Relaxed structures: P3121 GeO2(10-10) on P-3m1 BaMg2Sb2(0001)

3 cells of GeO2(10-10) on 4 of BaMg2Sb2(0001), with [1-210] along [11-20]; the film is strained by −2.4% and −3.1% in the plane and +2.6% along its normal. The learned potential PET-MAD placed the film on the substrate, for up to three pairs of terminations. DFT then relaxed up to 6 Å on each side of the interface, with the rest of the substrate held and the rest of the film rigid, and the same atoms of each slab alone.

The interface (12 Ba, 45 Ge, 24 Mg, 90 O and 24 Sb atoms), relaxed in r2SCAN+rVV10:
195
Lattice="4.7759 0 0 0 16.5441 0 0 0 57.6" pbc="T T F"
Mg 2.384 1.381 6.586
Mg 4.771 5.517 6.586
Mg 2.384 9.653 6.586
Mg 4.771 13.789 6.586
Sb 4.774 2.758 7.12
Sb 2.386 6.894 7.12
Sb 4.774 11.03 7.12
Sb 2.386 15.166 7.12
Ba 0.001 0.003 9.424
Ba 2.389 4.139 9.424
Ba 0.001 8.275 9.424
Ba 2.389 12.412 9.424
Sb 2.388 1.379 11.607
Sb 0 5.515 11.607
Sb 2.388 9.651 11.607
Sb 0 13.787 11.607
Mg 0 2.757 12.484
Mg 2.388 6.893 12.484
Mg 0 11.029 12.484
Mg 2.388 15.165 12.484
Mg 2.388 1.379 14.502
Mg 0 5.515 14.502
Mg 2.388 9.651 14.502
Mg 0 13.787 14.502
Sb 0 2.757 15.38
Sb 2.388 6.893 15.38
Sb 0 11.029 15.38
Sb 2.388 15.165 15.38
Ba 0 0 17.568
Ba 2.388 4.136 17.568
Ba 0 8.272 17.568
Ba 2.388 12.408 17.568
Sb 2.388 1.379 19.756
Sb 0 5.515 19.756
Sb 2.388 9.651 19.756
Sb 0 13.787 19.756
Mg 0 2.757 20.633
Mg 2.388 6.893 20.633
Mg 0 11.029 20.633
Mg 2.388 15.165 20.633
Mg 2.388 1.379 22.651
Mg 0 5.515 22.651
Mg 2.388 9.651 22.651
Mg 0 13.787 22.651
Sb 0 2.757 23.529
Sb 2.388 6.893 23.529
Sb 0 11.029 23.529
Sb 2.388 15.165 23.529
Ba 4.631 0.009 25.602
Ba 0.026 8.33 25.585
Ba 2.549 12.473 25.561
Ba 3.561 4.175 26.63
Sb 2.028 1.431 27.625
Sb 0.235 13.413 27.799
Sb 1.115 6.371 28.211
Sb 1.268 10.756 28.246
Mg 1.847 15.6 28.92
Mg 4.325 1.826 29.285
O 4.086 3.711 29.414
Mg 3.397 7.425 29.428
Mg 2.825 12.891 29.611
Ge 0.217 4.947 30.205
O 3.493 9.055 30.292
O 2.971 14.722 30.253
Ge 4.694 10.259 30.42
Ge 4.498 15.659 30.389
O 3.715 0.779 30.876
O 3.71 6.109 30.886
O 3.774 11.776 30.958
O 1.038 4.381 31.677
O 0.899 9.939 31.88
O 0.548 15.372 31.964
O 1.404 1.617 32.233
O 1.487 7.124 32.195
O 1.543 12.712 32.155
Ge 3.079 1.183 32.451
Ge 3.131 6.607 32.475
Ge 3.124 12.096 32.573
Ge 0.702 3.107 32.833
Ge 0.728 8.546 32.91
O 3.797 2.676 33.014
Ge 0.696 14.021 33
O 3.871 8.012 33.172
O 3.908 13.385 33.422
O 3.283 10.675 33.537
O 3.381 5.292 33.578
O 3.308 16.395 33.551
O 1.282 3.515 34.423
O 1.288 8.927 34.518
O 1.387 14.461 34.531
Ge 2.333 4.827 34.889
Ge 2.291 10.29 34.913
Ge 2.335 15.876 34.894
O 1.288 0.676 35.272
O 1.313 6.188 35.276
O 1.295 11.68 35.269
O 3.36 4.353 36.213
O 3.36 9.867 36.213
O 3.36 15.382 36.213
O 3.812 1.588 36.634
O 3.812 7.103 36.634
O 3.812 12.617 36.634
Ge 0.705 1.139 36.835
Ge 0.705 6.654 36.835
Ge 0.705 12.169 36.835
Ge 3.091 3.026 37.32
Ge 3.091 8.541 37.32
Ge 3.091 14.056 37.32
O 1.422 2.578 37.524
O 1.422 8.093 37.524
O 1.422 13.608 37.524
O 0.974 5.329 37.943
O 0.974 10.843 37.943
O 0.974 16.358 37.943
O 3.689 3.49 38.884
O 3.689 9.005 38.884
O 3.689 14.52 38.884
Ge 4.727 4.842 39.267
Ge 4.727 10.357 39.267
Ge 4.727 15.872 39.267
O 3.692 0.683 39.648
O 3.692 6.197 39.648
O 3.692 11.712 39.648
O 0.972 4.353 40.592
O 0.972 9.867 40.592
O 0.972 15.382 40.592
O 1.424 1.588 41.013
O 1.424 7.103 41.013
O 1.424 12.617 41.013
Ge 3.093 1.139 41.214
Ge 3.093 6.654 41.214
Ge 3.093 12.169 41.214
Ge 0.703 3.026 41.699
Ge 0.703 8.541 41.699
Ge 0.703 14.056 41.699
O 3.81 2.578 41.903
O 3.81 8.093 41.903
O 3.81 13.608 41.903
O 3.362 5.329 42.322
O 3.362 10.843 42.322
O 3.362 16.358 42.322
O 1.301 3.49 43.263
O 1.301 9.005 43.263
O 1.301 14.52 43.263
Ge 2.339 4.842 43.646
Ge 2.339 10.357 43.646
Ge 2.339 15.872 43.646
O 1.304 0.683 44.027
O 1.304 6.197 44.027
O 1.304 11.712 44.027
O 3.36 4.353 44.971
O 3.36 9.867 44.971
O 3.36 15.382 44.971
O 3.812 1.588 45.392
O 3.812 7.103 45.392
O 3.812 12.617 45.392
Ge 0.705 1.139 45.593
Ge 0.705 6.654 45.593
Ge 0.705 12.169 45.593
Ge 3.088 3.036 46.073
Ge 3.088 8.551 46.073
Ge 3.088 14.065 46.073
O 1.422 2.578 46.277
O 1.422 8.092 46.277
O 1.422 13.607 46.277
O 0.998 5.307 46.675
O 0.998 10.822 46.675
O 0.998 16.337 46.675
O 3.637 3.575 47.63
O 3.637 9.09 47.63
O 3.637 14.605 47.63
Ge 0.013 4.821 48.033
Ge 0.013 10.336 48.033
Ge 0.013 15.851 48.033
O 4.105 0.793 48.642
O 4.105 6.308 48.642
O 4.105 11.823 48.642
O 1.114 3.957 49.129
O 1.114 9.472 49.129
O 1.114 14.986 49.129
O 1.749 1.304 50.083
Ge 0.69 2.638 50.116
O 1.749 6.819 50.083
Ge 0.69 8.152 50.116
O 1.749 12.333 50.083
Ge 0.69 13.667 50.116
Ge 3.373 0.645 50.306
Ge 3.373 6.16 50.306
Ge 3.373 11.675 50.306
O 3.548 4.607 50.861
O 3.548 10.122 50.861
O 3.548 15.636 50.861
O 4.145 2.102 51.045
O 4.145 7.617 51.045
O 4.145 13.132 51.045

The strained slab of P3121 GeO2(10-10) alone (45 Ge and 90 O atoms), relaxed in r2SCAN+rVV10:
135
Lattice="4.7759 0 0 0 16.5441 0 0 0 35.84" pbc="T T F"
O 0.095 3.913 6.918
O 0.216 9.476 6.897
O 0.082 14.936 6.916
Ge 0.04 4.703 8.326
Ge 0.085 10.233 8.318
Ge 0.037 15.73 8.322
O 3.737 0.477 8.789
O 3.736 5.993 8.79
O 3.735 11.482 8.783
O 1.068 4.339 9.723
O 1.075 9.857 9.739
O 1.072 15.37 9.716
O 1.526 1.497 10.189
O 1.526 7.013 10.19
O 1.535 12.527 10.173
Ge 3.203 1.044 10.342
Ge 3.203 6.559 10.344
Ge 3.21 12.065 10.333
O 3.905 2.576 10.828
Ge 0.827 2.98 10.792
O 3.905 8.09 10.833
Ge 0.827 8.494 10.799
O 3.913 13.6 10.811
Ge 0.835 14.007 10.782
O 3.467 5.326 11.552
O 3.469 10.845 11.554
O 3.467 16.356 11.551
O 1.388 3.433 12.376
O 1.389 8.947 12.383
O 1.393 14.46 12.367
Ge 2.378 4.809 12.808
Ge 2.378 10.326 12.809
Ge 2.379 15.838 12.807
O 1.324 0.629 13.202
O 1.325 6.146 13.202
O 1.325 11.663 13.201
O 3.381 4.309 14.141
O 3.381 9.824 14.141
O 3.381 15.338 14.141
O 3.834 1.544 14.562
O 3.834 7.059 14.562
O 3.834 12.574 14.562
Ge 0.726 1.096 14.763
Ge 0.726 6.611 14.763
Ge 0.726 12.125 14.763
Ge 3.112 2.983 15.248
Ge 3.112 8.498 15.248
Ge 3.112 14.012 15.248
O 1.444 2.535 15.452
O 1.444 8.05 15.452
O 1.444 13.564 15.452
O 0.996 5.285 15.871
O 0.996 10.8 15.871
O 0.996 16.314 15.871
O 3.71 3.447 16.811
O 3.71 8.962 16.811
O 3.71 14.476 16.811
Ge 4.749 4.799 17.195
Ge 4.749 10.313 17.195
Ge 4.749 15.828 17.195
O 3.714 0.639 17.575
O 3.714 6.154 17.575
O 3.714 11.669 17.575
O 0.993 4.309 18.52
O 0.993 9.824 18.52
O 0.993 15.338 18.52
O 1.446 1.544 18.941
O 1.446 7.059 18.941
O 1.446 12.574 18.941
Ge 3.114 1.096 19.142
Ge 3.114 6.611 19.142
Ge 3.114 12.125 19.142
Ge 0.724 2.983 19.627
Ge 0.724 8.498 19.627
Ge 0.724 14.012 19.627
O 3.832 2.535 19.831
O 3.832 8.05 19.831
O 3.832 13.564 19.831
O 3.384 5.285 20.25
O 3.384 10.8 20.25
O 3.384 16.314 20.25
O 1.322 3.447 21.19
O 1.322 8.962 21.19
O 1.322 14.476 21.19
Ge 2.361 4.799 21.574
Ge 2.361 10.313 21.574
Ge 2.361 15.828 21.574
O 1.325 0.639 21.954
O 1.325 6.154 21.954
O 1.325 11.669 21.954
O 3.381 4.309 22.898
O 3.381 9.824 22.898
O 3.381 15.338 22.898
O 3.834 1.544 23.32
O 3.834 7.059 23.32
O 3.834 12.574 23.32
Ge 0.726 1.096 23.521
Ge 0.726 6.611 23.521
Ge 0.726 12.125 23.521
Ge 3.109 2.993 24.001
Ge 3.109 8.507 24.001
Ge 3.109 14.022 24.001
O 1.444 2.534 24.205
O 1.444 8.049 24.205
O 1.444 13.564 24.205
O 1.019 5.264 24.603
O 1.019 10.778 24.603
O 1.019 16.293 24.603
O 3.659 3.532 25.557
O 3.659 9.047 25.557
O 3.659 14.561 25.557
Ge 0.035 4.778 25.961
Ge 0.035 10.292 25.961
Ge 0.035 15.807 25.961
O 4.127 0.75 26.57
O 4.127 6.265 26.57
O 4.127 11.779 26.57
O 1.135 3.913 27.056
O 1.135 9.428 27.056
O 1.135 14.943 27.056
O 1.771 1.26 28.011
Ge 0.712 2.594 28.043
O 1.771 6.775 28.011
Ge 0.712 8.109 28.043
O 1.771 12.29 28.011
Ge 0.712 13.624 28.043
Ge 3.395 0.602 28.234
Ge 3.395 6.116 28.234
Ge 3.395 11.631 28.234
O 3.57 4.564 28.789
O 3.57 10.078 28.789
O 3.57 15.593 28.789
O 4.166 2.059 28.973
O 4.166 7.573 28.973
O 4.166 13.088 28.973

The interface (12 Ba, 45 Ge, 24 Mg, 90 O and 24 Sb atoms), relaxed in r2SCAN+rVV10:
195
Lattice="4.7759 0 0 0 16.5441 0 0 0 60.48" pbc="T T F"
Mg 2.384 1.381 7.473
Mg 4.771 5.517 7.473
Mg 2.384 9.653 7.473
Mg 4.771 13.789 7.473
Sb 4.774 2.758 8.006
Sb 2.386 6.894 8.006
Sb 4.774 11.03 8.006
Sb 2.386 15.166 8.006
Ba 0.001 0.003 10.311
Ba 2.389 4.139 10.311
Ba 0.001 8.275 10.311
Ba 2.389 12.412 10.311
Sb 2.388 1.379 12.493
Sb 0 5.515 12.493
Sb 2.388 9.651 12.493
Sb 0 13.787 12.493
Mg 0 2.757 13.371
Mg 2.388 6.893 13.371
Mg 0 11.029 13.371
Mg 2.388 15.165 13.371
Mg 2.388 1.379 15.389
Mg 0 5.515 15.389
Mg 2.388 9.651 15.389
Mg 0 13.787 15.389
Sb 0 2.757 16.266
Sb 2.388 6.893 16.266
Sb 0 11.029 16.266
Sb 2.388 15.165 16.266
Ba 0 0 18.454
Ba 2.388 4.136 18.454
Ba 0 8.272 18.454
Ba 2.388 12.408 18.454
Sb 2.388 1.379 20.642
Sb 0 5.515 20.642
Sb 2.388 9.651 20.642
Sb 0 13.787 20.642
Mg 0 2.757 21.52
Mg 2.388 6.893 21.52
Mg 0 11.029 21.52
Mg 2.388 15.165 21.52
Mg 2.388 1.379 23.538
Mg 0 5.515 23.538
Mg 2.388 9.651 23.538
Mg 0 13.787 23.538
Sb 0 2.757 24.415
Sb 2.388 6.893 24.415
Sb 0 11.029 24.415
Sb 2.388 15.165 24.415
Ba 2.527 12.321 26.425
Ba 2.384 4.126 26.601
Ba 4.741 8.334 26.581
Ba 4.714 16.38 26.694
Sb 0.238 13.544 28.265
Sb 2.351 9.675 28.636
Sb 2.072 1.395 29.003
Sb 2.14 6.857 28.976
Mg 2.73 14.402 29.629
Mg 0.102 11.095 29.778
Mg 4.37 2.372 30.154
O 4.287 4.135 30.735
O 4.05 15.175 30.773
Mg 3.527 8.306 31.145
O 4.722 9.704 31.228
Ge 1.428 6.668 31.512
Ge 2.298 12.532 31.544
Ge 1.752 1.31 31.634
O 0.482 12.143 31.613
O 4.745 1.111 31.705
O 4.469 6.636 31.838
Ge 3.838 4.926 32.163
Ge 4.009 16.023 32.227
O 2.01 2.815 32.535
O 2.162 5.374 32.453
O 2.054 8.117 32.504
Ge 4.515 10.85 32.554
O 2.417 0.086 32.675
O 2.814 11.2 32.72
O 2.247 13.936 32.693
O 4.564 4.408 33.663
O 4.761 15.49 33.704
Ge 1.046 3.214 33.958
O 0.283 10.017 33.973
Ge 1.155 14.214 33.991
Ge 1.325 8.623 34.06
O 0.223 1.744 34.414
O 0.319 7.249 34.439
O 0.225 12.758 34.386
O 2.159 3.664 35.225
O 2.41 9.076 35.345
O 2.192 14.61 35.343
O 2.74 0.859 35.827
O 2.764 6.352 35.787
O 2.746 11.878 35.82
Ge 4.421 1.267 35.975
Ge 4.433 6.79 35.981
Ge 4.423 12.306 35.971
Ge 2.034 4.902 36.451
Ge 2.034 10.417 36.451
Ge 2.034 15.932 36.451
O 0.365 5.351 36.655
O 0.365 10.865 36.655
O 0.365 16.38 36.655
O 4.693 2.6 37.074
O 4.693 8.115 37.074
O 4.693 13.63 37.074
O 2.632 4.439 38.015
O 2.632 9.953 38.015
O 2.632 15.468 38.015
Ge 3.67 3.087 38.398
Ge 3.67 8.601 38.398
Ge 3.67 14.116 38.398
O 2.635 1.732 38.779
O 2.635 7.246 38.779
O 2.635 12.761 38.779
O 4.691 3.576 39.723
O 4.691 9.091 39.723
O 4.691 14.606 39.723
O 0.367 0.826 40.144
O 0.367 6.341 40.144
O 0.367 11.856 40.144
Ge 2.036 1.275 40.345
Ge 2.036 6.79 40.345
Ge 2.036 12.304 40.345
Ge 4.422 4.902 40.83
Ge 4.422 10.417 40.83
Ge 4.422 15.932 40.83
O 2.753 5.351 41.034
O 2.753 10.865 41.034
O 2.753 16.38 41.034
O 2.305 2.6 41.453
O 2.305 8.115 41.453
O 2.305 13.63 41.453
O 0.244 4.439 42.394
O 0.244 9.953 42.394
O 0.244 15.468 42.394
Ge 1.282 3.087 42.777
Ge 1.282 8.601 42.777
Ge 1.282 14.116 42.777
O 0.247 1.732 43.157
O 0.247 7.246 43.157
O 0.247 12.761 43.157
O 2.303 3.576 44.102
O 2.303 9.091 44.102
O 2.303 14.606 44.102
O 2.755 0.826 44.523
O 2.755 6.341 44.523
O 2.755 11.856 44.523
Ge 4.424 1.275 44.724
Ge 4.424 6.79 44.724
Ge 4.424 12.304 44.724
Ge 2.034 4.902 45.208
Ge 2.034 10.417 45.208
Ge 2.034 15.932 45.208
O 0.365 5.351 45.413
O 0.365 10.865 45.413
O 0.365 16.38 45.413
O 4.693 2.6 45.832
O 4.693 8.115 45.832
O 4.693 13.63 45.832
O 2.636 4.437 46.771
O 2.636 9.951 46.771
O 2.636 15.466 46.771
Ge 3.69 3.103 47.161
Ge 3.69 8.618 47.161
Ge 3.69 14.133 47.161
O 2.703 1.729 47.615
O 2.703 7.244 47.615
O 2.703 12.758 47.615
O 4.773 3.611 48.429
O 4.773 9.126 48.429
O 4.773 14.64 48.429
O 0.442 0.865 49.157
Ge 2.141 1.263 49.19
O 0.442 6.379 49.157
Ge 2.141 6.778 49.19
O 0.442 11.894 49.157
Ge 2.141 12.293 49.19
Ge 4.515 4.846 49.631
Ge 4.515 10.361 49.631
Ge 4.515 15.876 49.631
O 2.841 5.298 49.799
O 2.841 10.813 49.799
O 2.841 16.328 49.799
O 2.375 2.608 50.286
O 2.375 8.123 50.286
O 2.375 13.638 50.286
O 0.274 4.282 51.192
O 0.274 9.796 51.192
O 0.274 15.311 51.192
Ge 1.364 3.015 51.668
Ge 1.364 8.53 51.668
Ge 1.364 14.045 51.668
O 1.443 2.288 53.109
O 1.443 7.803 53.109
O 1.443 13.318 53.109

The strained slab of P3121 GeO2(10-10) alone (45 Ge and 90 O atoms), relaxed in r2SCAN+rVV10:
135
Lattice="4.7759 0 0 0 16.5441 0 0 0 35.84" pbc="T T F"
O 2.525 5.915 6.75
O 1.526 2.929 6.84
O 1.534 11.284 6.831
O 3.881 13.758 6.843
O 4.636 8.444 7.035
O 0.102 0.463 7.092
O 2.485 16.165 7.164
Ge 1.663 1.191 7.489
Ge 1.579 4.619 7.544
Ge 2.842 12.388 7.514
Ge 3.804 6.903 7.578
Ge 4.044 15.455 7.569
O 0.064 5.504 7.707
Ge 0.452 10.082 7.669
O 3.862 11.083 8.069
O 2.174 13.432 8.715
O 2.451 1.516 9.032
O 2.936 7.392 9.016
O 1.187 9.686 9.195
O 4.771 15.238 9.184
O 1.818 4.285 9.25
Ge 1.076 14.04 9.892
Ge 1.798 8.253 9.987
Ge 1.763 2.739 10.08
O 0.233 1.923 10.428
O 0.497 7.161 10.41
O 0.171 12.643 10.381
O 2.156 14.61 11.152
O 2.561 8.95 11.394
O 2.488 3.302 11.557
O 2.897 6.204 11.721
O 2.877 0.696 11.753
O 2.802 11.791 11.832
Ge 4.538 1.188 11.942
Ge 4.562 6.691 11.931
Ge 4.489 12.177 11.975
Ge 2.135 4.785 12.43
Ge 2.135 10.299 12.43
Ge 2.135 15.814 12.43
O 0.467 5.233 12.634
O 0.467 10.747 12.634
O 0.467 16.262 12.634
O 0.019 2.483 13.053
O 0.019 7.997 13.053
O 0.019 13.512 13.053
O 2.733 4.321 13.994
O 2.733 9.835 13.994
O 2.733 15.35 13.994
Ge 3.772 2.969 14.377
Ge 3.772 8.484 14.377
Ge 3.772 13.998 14.377
O 2.737 1.614 14.757
O 2.737 7.128 14.757
O 2.737 12.643 14.757
O 0.017 3.459 15.702
O 0.017 8.973 15.702
O 0.017 14.488 15.702
O 0.469 0.709 16.123
O 0.469 6.223 16.123
O 0.469 11.738 16.123
Ge 2.138 1.157 16.324
Ge 2.138 6.672 16.324
Ge 2.138 12.187 16.324
Ge 4.523 4.785 16.808
Ge 4.523 10.299 16.808
Ge 4.523 15.814 16.808
O 2.855 5.233 17.013
O 2.855 10.747 17.013
O 2.855 16.262 17.013
O 2.407 2.483 17.432
O 2.407 7.997 17.432
O 2.407 13.512 17.432
O 0.346 4.321 18.372
O 0.346 9.835 18.372
O 0.346 15.35 18.372
Ge 1.384 2.969 18.756
Ge 1.384 8.484 18.756
Ge 1.384 13.998 18.756
O 0.349 1.614 19.136
O 0.349 7.128 19.136
O 0.349 12.643 19.136
O 2.405 3.459 20.081
O 2.405 8.973 20.081
O 2.405 14.488 20.081
O 2.857 0.709 20.502
O 2.857 6.223 20.502
O 2.857 11.738 20.502
Ge 4.526 1.157 20.703
Ge 4.526 6.672 20.703
Ge 4.526 12.187 20.703
Ge 2.135 4.785 21.187
Ge 2.135 10.299 21.187
Ge 2.135 15.814 21.187
O 0.467 5.233 21.391
O 0.467 10.747 21.391
O 0.467 16.262 21.391
O 0.019 2.483 21.811
O 0.019 7.997 21.811
O 0.019 13.512 21.811
O 2.737 4.319 22.75
O 2.737 9.834 22.75
O 2.737 15.348 22.75
Ge 3.791 2.985 23.14
Ge 3.791 8.5 23.14
Ge 3.791 14.015 23.14
O 2.805 1.611 23.594
O 2.805 7.126 23.594
O 2.805 12.64 23.594
O 0.099 3.493 24.408
O 0.099 9.008 24.408
O 0.099 14.522 24.408
O 0.543 0.747 25.136
O 0.543 6.261 25.136
O 0.543 11.776 25.136
Ge 2.242 1.145 25.169
Ge 2.242 6.66 25.169
Ge 2.242 12.175 25.169
Ge 4.617 4.728 25.61
Ge 4.617 10.243 25.61
Ge 4.617 15.758 25.61
O 2.943 5.181 25.778
O 2.943 10.695 25.778
O 2.943 16.21 25.778
O 2.477 2.491 26.265
O 2.477 8.005 26.265
O 2.477 13.52 26.265
O 0.376 4.164 27.171
O 0.376 9.679 27.171
O 0.376 15.193 27.171
Ge 1.466 2.897 27.647
Ge 1.466 8.412 27.647
Ge 1.466 13.927 27.647
O 1.544 2.17 29.088
O 1.544 7.685 29.088
O 1.544 13.2 29.088
